Relaxed structures: Ir3Sr on amorphous HfSiO4

The learned potential PET-MAD made the oxide and the electrode by melting and quenching. DFT then relaxed the atoms toward forces of 0.1 eV/Å.

A periodic stack of oxide and electrode (Hf19Ir37O76Si19Sr12), relaxed in r2SCAN:
163
Lattice="10.5 0 0 0 10.5 0 0 0 25.8094" pbc="T T T"
O 9.635 0.477 0.131
Hf 3.568 7.848 0.052
O 10.161 3.082 0.36
O 6.393 2.042 0.648
O 7.361 7.417 0.734
O 2.143 9.377 0.768
Hf 9.315 8.579 0.859
O 5.147 9.13 1.221
Si 9.942 1.766 1.256
O 5.795 4.876 1.37
O 10.025 6.91 1.433
O 3.701 6.584 1.554
O 7.663 9.624 1.637
Si 6.525 8.438 1.719
O 8.468 4.82 1.783
Hf 5.367 0.802 2.001
O 0.785 1.401 2.025
Si 4.349 5.251 2.152
O 8.642 1.881 2.252
O 3.3 4.03 2.286
Hf 7.067 3.468 2.376
O 3.391 0.882 2.464
Si 9.576 5.784 2.484
O 10.112 9.553 2.498
Hf 1.671 10.1 2.587
O 5.307 2.568 3.032
O 0.407 5.131 3.102
O 6.518 7.74 3.179
O 6.453 0.281 3.495
Hf 8.407 10.448 3.538
Hf 3.21 2.568 3.661
O 4.881 5.613 3.656
O 8.88 6.577 3.735
O 2.608 8.676 3.668
O 7.191 4.145 4.241
Si 7.668 7.459 4.318
O 1.55 0.502 4.535
O 8.18 8.895 4.805
O 9.137 0.964 5.028
Hf 0.929 5.067 4.978
O 9.79 3.68 5.072
O 2.938 4.628 5.052
Si 4.235 5.581 5.123
Si 2.643 8.041 5.144
O 3.814 1.41 5.305
O 1.417 7.039 5.384
Hf 0.31 1.891 5.507
Si 6.86 4.923 5.595
O 7.116 6.556 5.561
O 3.971 7.128 5.607
Si 2.638 0.455 5.829
O 5.317 4.836 6.089
O 2.872 9.352 6.195
Si 9.38 3.984 6.626
O 7.796 4.345 6.824
O 1.662 1.164 6.929
O 10.349 5.245 6.883
O 9.816 2.58 7.303
Sr 8.172 0.511 7.427
Sr 4.751 8.17 8.116
Sr 8.594 6.506 8.467
Sr 1.146 2.772 9.096
Sr 1.288 9.108 9.535
Sr 5.758 2.887 9.711
Ir 8.524 9.445 9.812
Ir 6.102 10.414 9.925
Ir 5.413 5.776 10.334
Ir 6.559 7.996 10.572
Ir 9.734 0.83 10.682
Ir 3.933 0.119 11.026
Ir 10.248 5.192 10.998
Ir 3.791 7.621 11.071
Ir 7.729 5.392 11.247
Ir 9.393 7.508 11.243
Ir 3.143 5.11 11.308
Ir 8.931 3.139 11.597
Ir 1.548 0.912 11.717
Ir 7.405 0.944 11.819
Ir 3.59 2.471 11.905
Ir 1.421 7.03 11.88
Ir 1.265 3.484 12.035
Ir 0.026 9.441 12.439
Ir 5.432 4.279 12.453
Ir 7.787 8.978 12.759
Ir 5.178 9.088 12.751
Ir 6.346 6.832 12.944
Ir 2.611 9.234 12.857
Ir 9.677 1.291 13.26
Ir 7.425 2.708 13.716
Ir 0.434 5.388 13.725
Ir 4.92 2.295 14.013
Ir 8.692 6.767 14.107
Ir 6.59 0.313 14.276
Ir 0.687 7.817 14.318
Sr 3.405 5.483 14.413
Ir 0.789 2.91 14.492
Ir 6.79 5.014 14.518
Ir 1.183 0.208 14.599
Ir 9.264 9.513 14.74
Ir 4.034 10.324 14.669
Ir 9.119 4.192 14.841
Ir 2.885 2.027 15.334
Sr 6.405 8.174 15.825
Sr 9.17 1.536 16.41
Sr 2.114 9.29 16.843
Sr 9.57 6.394 16.879
Sr 5.066 1.698 17.286
O 7.448 7.069 17.747
Si 6.697 7.254 19.109
O 5.307 6.399 19.256
O 6.21 8.814 19.305
O 4.176 0.471 19.525
O 5.411 3.494 19.93
O 2.168 5.205 19.973
O 10.029 8.504 20.022
Hf 4.196 5.071 20.105
O 6.712 1.233 20.192
O 8.187 3.376 20.26
O 7.739 6.915 20.358
O 1.747 0.011 20.57
Si 6.704 2.822 20.622
Si 3.134 0.799 20.707
Hf 5.804 10.098 20.662
Si 9.226 7.332 20.788
O 10.18 6.026 20.862
Si 0.979 5.058 21.061
O 9.547 0.883 21.223
O 0.413 3.515 21.204
O 2.924 2.302 21.263
Hf 0.191 9.741 21.491
O 4.085 0.002 21.919
Hf 9.103 2.601 21.882
O 4.443 5.586 21.904
O 6.656 9.141 22.241
O 6.879 2.857 22.264
O 9.105 8.117 22.277
O 1.615 5.298 22.557
O 1.313 8.527 22.741
Hf 1.802 2.863 22.877
Si 7.715 8.371 23.191
O 10.385 0.036 23.492
Si 3.913 0.31 23.55
O 2.401 0.973 23.642
O 10.324 3.138 23.617
O 8.261 1.53 23.838
Hf 4.03 5.292 23.794
O 7.468 6.926 23.824
O 5.127 1.206 24.024
O 3.104 3.573 24.023
Hf 0.974 6.903 23.999
Si 9.076 0.273 24.392
Hf 6.535 2.527 24.441
O 5.663 4.316 24.434
O 3.692 9.449 24.376
O 8.12 9.437 24.417
Hf 1.521 9.651 24.641
O 10.255 5.491 24.825
O 2.639 6.272 24.843
Si 9.723 4.002 24.914
O 8.079 4.067 24.859
O 5.094 6.742 24.945
O 10.435 8.384 25.055
Hf 6.834 5.804 25.363

A periodic stack of oxide and electrode (Hf19Ir37O76Si19Sr12), relaxed in r2SCAN:
163
Lattice="10.5 0 0 0 10.5 0 0 0 25.3692" pbc="T T T"
O 1.177 4.442 0.248
O 3.727 5.259 0.198
O 4.947 0.75 0.266
O 8.602 0.905 0.272
O 1.641 7.514 0.291
O 2.301 10.44 0.3
O 3.227 2.647 0.619
Si 2.654 4.202 0.805
O 7.244 8.603 0.812
Hf 5.502 9.37 0.984
Hf 1.014 9.31 1.174
O 9.637 3.002 1.413
Si 9.362 1.433 1.613
Hf 8.4 7.212 1.552
O 9.189 5.326 1.793
Hf 4.761 2.019 1.882
O 0.19 0.58 1.982
O 5.734 3.697 2.012
O 6.772 6.256 2.315
O 4.441 8.387 2.321
O 2.781 4.319 2.425
O 6.117 0.427 2.478
O 9.745 8.351 2.672
O 8.45 1.447 2.987
Si 6.293 4.877 3.005
O 2.206 9.561 3.046
Hf 9.5 4.085 3.338
O 3.553 1.612 3.366
O 0.612 5.333 3.591
Si 3.587 8.812 3.611
Si 7.252 0.534 3.671
O 0.848 2.824 3.661
Si 1.761 4.228 3.662
O 7.531 4.195 3.803
Hf 1.485 0.84 3.92
O 5.144 5.173 4.147
O 7.928 9.605 4.088
Si 9.461 8.964 4.209
O 3.089 7.546 4.512
O 4.441 9.799 4.53
O 10.494 10.148 4.627
O 6.566 1.29 4.921
O 2.653 4.289 4.995
Hf 4.466 1.127 5.316
Si 4.214 4.593 5.34
O 9.454 7.788 5.336
O 9.49 4.44 5.393
O 2.381 1.063 5.629
O 4.807 3.207 5.903
Si 3.075 7.222 6.1
Hf 10.102 6.066 6.305
Sr 7.433 3.696 6.374
O 4.045 5.882 6.371
O 1.57 6.854 6.598
O 3.825 8.38 6.94
O 4.701 0.331 7.103
Sr 6.386 7.437 7.378
Sr 0.137 8.973 7.938
Sr 2.125 1.816 7.952
Si 4.183 9.573 8.135
Sr 6.848 0.905 8.436
Sr 2.35 5.358 8.622
Ir 9.096 5.822 8.641
Ir 10.24 3.665 9.223
Ir 6.556 5.309 9.205
Ir 9.896 1.307 9.675
Ir 2.796 10.031 9.815
Ir 5.65 9.089 9.868
Ir 4.721 3.795 10.131
Ir 4.527 6.775 10.223
Ir 4.614 1.327 10.389
Ir 1.93 7.645 10.43
Ir 9.736 7.387 10.608
Ir 8.245 9.691 10.591
Sr 7.832 3.309 10.868
Ir 0.36 9.695 10.877
Ir 7.035 7.147 10.986
Sr 1.929 2.296 11.382
Ir 0.304 4.987 11.372
Ir 6.403 0.358 11.817
Ir 2.843 5.646 11.785
Ir 5.383 5.307 12.142
Ir 9.615 0.935 12.397
Sr 3.871 9.066 12.352
Ir 5.278 2.727 12.705
Ir 8.841 6.09 12.826
Ir 9.268 8.744 12.814
Ir 0.848 7.015 12.906
Ir 9.576 3.571 13.34
Ir 0.956 9.867 13.51
Ir 7.586 1.815 13.624
Ir 7.172 4.324 13.665
Ir 1.578 4.433 13.67
Ir 6.501 6.993 13.688
Ir 7.147 9.456 13.864
Ir 0.97 1.909 14.049
Ir 3.971 6.487 13.962
Ir 3.35 2.656 14.213
Ir 5.273 0.632 14.287
Ir 2.251 8.088 14.81
Ir 2.867 0.218 14.862
Ir 4.941 8.66 14.966
Sr 10.158 5.99 15.573
Sr 9.419 0.364 15.693
Sr 3.18 9.388 17.506
O 10.449 1.244 18.345
O 0.779 9.2 18.558
O 10.029 3.96 18.705
O 4.633 3.084 19.047
O 7.534 4.952 19.044
O 9.735 6.577 18.962
Si 0.235 2.616 19.281
O 1.874 2.74 19.286
Si 0.138 10.465 19.346
Si 9.09 5.136 19.409
Si 3.391 2.41 19.827
Hf 5.762 4.523 19.86
O 9.289 9.647 19.886
O 3.556 0.78 19.996
O 4.482 5.965 20.136
Hf 0.293 7.844 20.088
O 2.344 8.335 20.406
O 9.982 2.104 20.63
O 1.042 0.175 20.712
O 9.308 5.061 21.027
O 1.182 6.119 20.954
O 3.546 3.103 21.298
O 6.838 0.294 21.354
Hf 3.165 6.731 21.373
Hf 3 10.036 21.449
O 7.148 7.869 21.609
Hf 8.346 9.474 21.628
O 6.373 4.274 21.679
O 0.969 3.67 21.798
Si 0.22 5.062 21.831
O 4.473 8.389 21.877
O 10.022 8.184 21.995
Hf 0.495 1.77 22.368
Si 5.904 8.034 22.635
Si 6.137 0.431 22.797
O 4.517 0.559 22.794
Si 3.299 3.619 22.81
O 3.218 5.25 22.815
O 9.257 0.346 22.931
O 1.964 0.298 22.959
O 2.16 7.608 23.104
O 10.48 5.559 23.35
O 6.461 9.405 23.439
O 5.607 6.643 23.45
O 2.206 2.656 23.552
Hf 6.121 4.637 23.556
O 7.019 1.507 23.674
O 4.647 3.272 23.691
O 9.707 2.564 23.874
Hf 0.211 7.638 23.951
Si 8.606 1.354 24.079
Hf 3.268 1.118 24.484
O 7.738 4.374 24.549
Hf 3.292 6.987 24.677
O 4.404 8.517 24.943
O 10.281 9.214 25.018
O 9.305 6.711 25.164
Hf 9.664 4.593 25.257

A periodic stack of oxide and electrode (Hf19Ir37O76Si19Sr12), relaxed in r2SCAN:
163
Lattice="10.5 0 0 0 10.5 0 0 0 25.1297" pbc="T T T"
O 4.845 9.393 0.107
O 2.922 5.322 0.298
Hf 0.312 2.166 0.374
Hf 9.438 5.838 0.583
O 0.512 7.141 0.634
Si 1.378 8.493 0.757
O 8.926 1.841 0.953
O 7.358 9.553 1
O 5.055 6.966 1.309
Si 4.433 8.481 1.389
O 8.12 6.855 1.523
O 2.829 8.218 1.521
O 0.552 9.638 1.585
O 1.46 2.169 1.948
Hf 3.849 5.575 1.945
O 6.723 2.562 2.008
O 3.984 3.355 2.152
O 9.962 4.638 2.151
O 3.652 0.829 2.748
Si 2.826 2.192 2.74
Hf 7.402 8.328 2.658
O 5.226 9.043 2.671
Si 5.493 3.182 2.843
O 5.738 4.794 3.112
Si 10.467 9.681 3.117
Hf 8.155 1.45 3.332
O 9.229 8.68 3.326
O 9.944 0.671 3.444
O 2.723 6.027 3.477
Si 9.825 4.817 3.734
O 7.033 10.407 3.687
Hf 4.968 0.074 4.088
O 8.265 4.918 4.117
O 1.233 9.284 4.052
O 5.342 2.296 4.158
O 2.519 2.835 4.189
O 6.693 7.037 4.157
Si 6.754 5.46 4.346
O 0.157 6.126 4.271
O 10.48 3.557 4.566
Si 1.709 6.135 4.723
O 3.854 9.109 4.87
O 7.828 2.243 5.051
Si 2.307 9.023 5.216
Si 1.424 3.313 5.286
O 6.199 4.719 5.694
O 1.954 4.839 5.708
O 1.999 7.434 5.667
O 5.341 0.642 6.177
Hf 6.166 2.643 6.157
O 1.53 2.276 6.499
O 2.011 9.96 6.509
Hf 3.303 1.115 6.576
O 4.313 2.889 6.993
Sr 3.8 5.307 7.553
Sr 0.687 8.286 7.796
Sr 6.517 9.56 8.385
Sr 8.188 5.232 8.55
Sr 0.679 1.467 9.017
Sr 4.341 2.141 9.563
Ir 1.115 5.195 9.589
Ir 2.79 7.412 9.729
Ir 10.142 7.159 10.237
Ir 5.244 7.332 10.334
Ir 9.042 9.385 10.452
Ir 3.456 5.008 10.685
Ir 3.822 9.57 10.666
Ir 7.756 7.173 11.046
Ir 1.133 9.151 10.979
Ir 1.418 3.366 11.245
Ir 9.602 4.752 11.19
Sr 8.342 1.647 11.341
Ir 6.41 9.473 11.445
Sr 6.362 4.41 11.816
Ir 1.661 6.646 11.808
Ir 2.178 0.9 11.897
Ir 4.751 0.799 12.327
Ir 3.674 3.1 12.396
Ir 4.376 6.651 12.607
Ir 2.728 8.707 13.077
Ir 8.689 9.344 13.065
Ir 8.747 6.29 13.228
Ir 0.524 4.918 13.362
Ir 6.594 7.754 13.415
Ir 0.539 2.295 13.505
Ir 0.259 7.705 13.621
Ir 0.555 10.208 13.561
Ir 8.741 3.725 13.729
Ir 6.582 0.041 13.942
Ir 8.819 1.175 14.209
Ir 4.646 4.733 14.348
Ir 2.489 6.214 14.283
Ir 4.442 2.024 14.561
Ir 2.36 3.636 14.748
Ir 6.994 5.323 14.716
Ir 4.167 9.94 14.775
Ir 6.799 2.635 14.883
Ir 4.583 7.526 14.983
Ir 2.158 1.052 15.055
Sr 7.554 8.361 16.175
Sr 10.196 4.159 16.283
Sr 1.634 8.527 16.314
Sr 3.779 5.205 17.285
O 1.175 5.988 17.456
O 10.172 8.03 18.306
O 9.295 5.483 18.574
Si 0.135 6.451 18.55
O 5.307 9.57 18.844
O 6.757 7.25 18.859
O 8.018 9.472 18.901
O 2.606 10.491 19.022
O 5.675 4.576 19.239
O 10.483 10.437 19.273
Si 6.623 8.762 19.44
Si 9.544 9.119 19.405
O 1.222 2.348 19.534
Hf 7.445 5.44 19.529
O 3.322 7.954 19.523
Si 3.818 9.5 19.545
Si 1.326 0.741 19.727
O 0.878 6.306 20.03
O 2.913 4.63 20.246
Hf 0.987 4.089 20.631
O 7.657 3.661 20.8
O 9.51 8.373 20.822
Hf 4.751 3.951 20.928
O 7.479 0.855 21.13
Hf 2.926 6.765 21.112
O 6.408 8.838 21.059
O 4.013 10.009 21.078
O 5.179 2.052 21.181
O 9.752 2.047 21.33
O 7.601 6.322 21.299
O 1.398 0.517 21.427
O 9.817 4.963 21.44
O 4.741 5.941 21.447
Si 8.135 2.253 21.474
O 1.53 8.186 21.839
Hf 5.726 0.354 21.95
Hf 10.351 6.915 21.916
Si 0.5 1.622 22.292
O 1.339 3.023 22.281
O 1.647 5.662 22.392
Hf 6.034 7.18 22.386
O 3.967 7.928 22.647
Hf 8.121 4.835 22.843
Hf 2.737 9.49 22.81
O 3.841 3.6 22.93
O 7.913 2.704 23.047
O 3.962 0.773 23.263
O 9.324 6.362 23.592
O 0.197 1.119 23.759
O 6.705 8.352 23.793
O 6.65 0.45 23.93
Si 3.961 2.271 23.948
Hf 2.095 4.386 23.932
O 1.8 9.171 24.478
O 2.519 2.472 24.694
O 5.279 2.553 24.831
O 0.298 4.008 24.774
Si 6.455 9.571 24.818
O 7.965 4.392 24.889
Hf 7.28 2.47 25.022

A periodic stack of oxide and electrode (Hf19Ir37O76Si19Sr12), relaxed in r2SCAN:
163
Lattice="10.5 0 0 0 10.5 0 0 0 25.5225" pbc="T T T"
Si 0.224 2.325 0.029
O 9.115 2.426 0.015
O 3.87 3.528 0.132
O 0.655 0.771 0.256
O 9.706 7.093 0.41
O 3.446 0.246 0.716
O 6.535 2.838 0.883
Hf 1.157 6.965 0.896
Si 8.083 3.168 1.039
Hf 4.746 1.944 1.087
O 9.37 9.554 1.146
O 8.466 4.704 1.15
O 6.868 7.657 1.337
O 0.785 3.11 1.354
Si 0.223 10.284 1.481
Hf 2.67 4.382 1.649
O 1.506 9.19 1.724
O 2.963 6.486 2.015
Si 3.059 9.783 1.986
Hf 8.588 6.47 2.085
O 4.294 8.816 2.127
O 6.1 0.587 2.237
O 8.475 2.295 2.479
O 3.475 2.571 2.521
O 10.486 6.471 2.814
O 0.179 0.607 2.903
Si 7.161 1.434 3.14
Hf 5.997 8.737 3.186
Hf 0.094 2.781 3.352
O 1.436 4.304 3.405
O 3.901 4.819 3.531
Si 3.696 6.448 3.51
O 2.835 10.452 3.483
O 7.691 5.395 3.591
O 8.041 8.019 3.622
O 5.151 7.083 3.771
O 6.422 2.595 3.976
O 7.795 0.289 4.104
O 2.485 6.92 4.489
O 9.698 4.105 4.636
O 1.369 2.019 4.668
Hf 0.816 5.848 4.67
O 5.099 9.674 4.715
Hf 3.043 3.39 4.755
O 10.47 8.596 4.809
Hf 0.853 10.459 4.832
Si 3.786 0.064 4.88
Si 8.348 4.997 4.968
Si 8.935 8.067 4.988
O 4.194 1.592 5.201
O 9.182 6.452 5.483
Si 8.186 0.206 5.724
O 9.755 0.649 5.771
Hf 6.039 2.771 5.861
O 1.809 4.604 5.887
O 2.571 10.14 5.914
O 8.144 9.078 6.003
O 7.443 4.269 6.095
O 4.405 3.815 6.23
O 7.155 1.178 6.495
Sr 2.806 4.381 8.285
Sr 2.971 9.916 8.639
Sr 7.752 3.871 9.154
Ir 0.161 0.085 10.664
Ir 2.701 1.788 10.672
Ir 1.585 7.853 10.664
Ir 0.577 3.209 10.835
Ir 4.561 3.285 10.76
Ir 5.521 5.716 10.802
Ir 4.182 7.942 10.814
Ir 9.498 8.034 10.769
Ir 2.867 5.607 11.007
Ir 6.738 8.023 10.986
Ir 0.302 5.685 11.214
Ir 6.264 1.501 11.259
Ir 8.189 5.855 11.277
Ir 8.173 10.219 11.287
Ir 8.829 2.121 11.365
Ir 2.699 9.974 11.653
Ir 5.308 9.904 11.996
Ir 6.805 3.825 12.241
Ir 1.053 1.336 12.682
Ir 0.315 9.181 12.758
Ir 9.354 4.207 12.944
Ir 4.322 4.701 12.993
Ir 1.581 3.948 13.086
Ir 6.423 6.377 13.104
Ir 8.293 8.411 13.088
Ir 10.097 6.676 13.45
Sr 2.672 7.313 13.573
Sr 4.291 1.887 13.828
Ir 8.025 2.12 13.874
Ir 6.75 10.325 14.112
Ir 9.418 0.073 14.3
Ir 10.44 2.536 14.681
Ir 6.663 7.941 15.042
Ir 4.948 6.066 15.116
Ir 2.923 4.558 15.249
Ir 0.483 5.159 15.162
Sr 7.773 4.836 15.398
Sr 1.827 10.322 15.409
Ir 4.964 9.655 15.8
Sr 9.518 8.036 16.172
Ir 3.574 7.686 16.428
Sr 7.336 1.069 16.785
Ir 1.626 6.354 17.189
Sr 1.083 3.073 17.642
Sr 4.267 5.185 18.09
O 10.377 9.055 18.322
Si 1.056 7.855 18.774
Sr 4.356 9.4 18.765
O 8.612 0.306 19.126
O 0.776 0.902 19.311
Si 10.128 10.273 19.363
O 6.991 2.132 19.568
O 2.089 8.876 19.715
O 4.99 3.707 19.824
O 2.346 3.762 19.773
O 0.126 7.08 20.027
O 6.367 10.076 20.222
O 3.49 0.841 20.267
Si 7.521 0.757 20.259
Hf 1.513 5.527 20.424
Si 6.308 3.221 20.61
O 3.438 6.093 20.698
Hf 3.577 2.705 20.937
O 10.308 9.732 20.903
Hf 1.833 10.48 20.947
O 7.296 4.38 21.069
O 5.213 7.924 21.157
Si 6.301 9.098 21.569
O 7.737 8.461 21.747
O 7.945 1.025 21.766
O 5.552 2.386 21.829
O 0.635 4.313 21.817
Si 4.423 6.664 21.813
Hf 9.691 7.801 21.832
O 1.748 1.833 21.964
O 1.197 7.224 22.283
O 9.025 6.077 22.467
O 5.338 5.573 22.607
Si 1.406 3.247 22.723
O 5.6 10.006 22.727
O 2.992 3.808 22.79
O 2.634 9.53 22.796
Hf 7.393 5.167 22.909
O 3.556 7.093 23.157
Si 2.142 7.994 23.306
Hf 6.874 1.448 23.457
O 9.949 8.775 23.553
O 7.387 3.39 23.724
O 0.828 2.932 24.194
Hf 3.795 5.052 24.338
Hf 4.19 10.004 24.257
O 7.258 7.163 24.365
O 7.723 10.49 24.484
O 5.075 1.246 24.568
O 1.986 8.155 24.883
Hf 8.635 8.771 24.914
O 5.15 8.598 25.087
O 2.122 5.49 25.304
O 5.169 5.965 25.461
Si 6.048 7.297 25.459

A periodic stack of oxide and electrode (Hf19Ir37O76Si19Sr12), relaxed in r2SCAN:
163
Lattice="10.5 0 0 0 10.5 0 0 0 26.5505" pbc="T T T"
O 3.167 0.703 0.033
Hf 7.858 6.092 0.206
O 0.894 9.794 0.236
O 9.656 2.924 0.338
O 6.485 4.678 0.52
O 3.873 8.351 0.469
Si 5.21 3.767 0.856
O 3.793 4.647 1.008
O 8.823 0 1.291
Hf 0.443 6.618 1.656
O 6.922 7.358 1.682
O 2.566 6.561 1.766
Hf 9.347 1.892 1.923
Hf 7.192 9.323 1.891
Si 1.098 9.905 1.86
O 8.979 5.739 2.024
Si 4.001 8.939 2.045
O 5.341 9.877 2.075
O 5.298 3.056 2.289
O 1.255 4.53 2.26
Si 2.794 5.021 2.299
O 2.626 9.743 2.299
O 0.583 0.863 2.446
O 0.155 8.668 2.384
O 7.547 1.931 2.677
O 4.182 7.896 3.255
Si 6.502 2.952 3.378
O 9.942 2.875 3.604
Hf 7.354 6.428 3.589
O 8.162 8.647 3.568
O 7.074 4.444 3.658
O 3.502 4.722 3.702
Hf 10.287 4.979 3.793
O 0.794 6.784 3.84
O 2.791 1.815 4.141
Hf 0.907 1.72 4.426
Hf 9.998 8.24 4.399
O 0.802 10.021 4.607
O 5.939 2.223 4.709
O 8.989 6.372 4.729
O 6.08 6.963 4.995
O 1.294 4.13 5.072
Si 2.858 4.633 5.242
Hf 4.322 7.683 5.216
O 3.968 9.955 5.301
Hf 4.221 1.676 5.422
O 3.171 6.138 5.786
O 3.605 3.488 6.15
Si 0.668 10.072 6.261
O 0.516 1.196 6.361
O 10.041 8.912 6.39
Si 3.588 9.861 6.917
O 1.976 9.594 7.109
O 4.351 8.47 7.224
O 3.977 0.885 7.355
Sr 2.851 2.719 8.926
Sr 4.792 7.252 9.317
Sr 0.245 8.074 9.715
Sr 7.038 1.321 10.431
Ir 1.224 0.429 11.192
Ir 3.126 5.414 11.337
Ir 7.511 7.989 11.289
Ir 2.871 8.916 11.331
Ir 3.78 0.902 11.37
Ir 0.459 5.238 11.423
Ir 5.348 9.366 11.492
Ir 1.664 3.01 11.649
Ir 8.411 5.491 11.662
Ir 5.825 5.615 11.67
Ir 9.516 3.101 11.777
Ir 4.514 3.396 11.908
Ir 9.488 9.889 12.09
Ir 7.006 3.535 12.483
Ir 9.851 7.428 12.575
Ir 4.364 7.264 12.819
Ir 1.769 6.872 12.887
Ir 7.104 9.682 13.226
Ir 1.18 9.358 13.341
Ir 8.322 1.362 13.359
Ir 0.429 1.41 13.457
Ir 5.659 1.478 13.492
Ir 3.041 2.053 13.63
Ir 3.822 10.044 13.627
Ir 7.49 7.026 13.666
Ir 2.6 4.674 14.049
Sr 9.872 4.846 14.364
Ir 5.566 8.451 14.858
Ir 7.257 2.997 15.047
Ir 2.849 8.155 15.023
Ir 4.36 6.016 15.168
Ir 6.677 5.347 15.287
Ir 1.936 0.252 15.374
Ir 1.364 2.935 15.404
Sr 9.28 9.213 15.451
Ir 6.546 0.372 15.659
Ir 9.52 1.828 15.661
Sr 4.519 2.859 16.113
Ir 4.235 10.066 16.482
Ir 2.424 5.066 16.769
Sr 5.657 7.261 17.574
Sr 8.645 3.916 17.718
Sr 1.805 8.143 17.804
Sr 1.657 1.821 17.933
Sr 5.508 0.292 19.02
O 9.726 9.217 19.11
Hf 3.017 4.915 19.255
O 7.504 7.355 19.394
O 4.842 5.835 19.452
O 2.944 2.9 19.925
Si 8.857 8.082 19.929
O 1.307 0.869 20.211
O 7.482 4.333 20.259
Hf 9.888 0.35 20.437
O 8.941 2.115 20.451
O 1.702 5.783 20.504
O 9.92 7.011 20.473
Hf 6.351 5.936 20.725
Si 2.548 1.698 20.945
Si 8.645 3.575 21.13
O 9.992 4.457 21.093
O 8.391 9.207 21.126
O 3.846 0.708 21.183
Si 0.295 5.888 21.281
O 5.832 9.195 21.579
O 7.397 7.036 22.072
O 5.065 5.733 22.217
Si 7.236 8.609 22.164
O 10.287 0.104 22.287
O 2.053 2.137 22.409
O 6.415 1.405 22.611
Hf 4.973 0.126 22.73
O 8.065 3.468 22.653
O 0.358 6.289 22.853
O 2.938 4.447 23.058
Si 6.795 2.745 23.461
Si 4.453 4.932 23.462
Si 1.98 3.253 23.582
O 5.459 3.632 23.582
O 7.36 9.152 23.695
O 0.428 3.545 23.836
Si 0.263 10.256 23.762
O 1.855 10.239 23.951
O 4.212 0.961 24.35
O 10.19 8.778 24.283
O 4.965 9.076 24.536
O 9.925 0.691 24.836
Hf 0.212 6.784 24.772
O 7.532 2.495 24.858
O 4.265 5.671 24.887
O 2.557 2.816 25.04
Hf 9.363 3.278 25.015
O 2.139 7.757 25.025
Si 6.489 8.618 25.009
O 9.094 5.264 25.265
O 6.745 7.092 25.384
Hf 3.064 9.598 25.405
Si 3.715 1.86 25.616
Hf 9.437 9.629 26.101
O 1.192 5.746 26.224
O 7.244 9.437 26.239
O 4.923 2.693 26.253
Hf 3.09 6.478 26.272
O 9.555 7.568 26.491
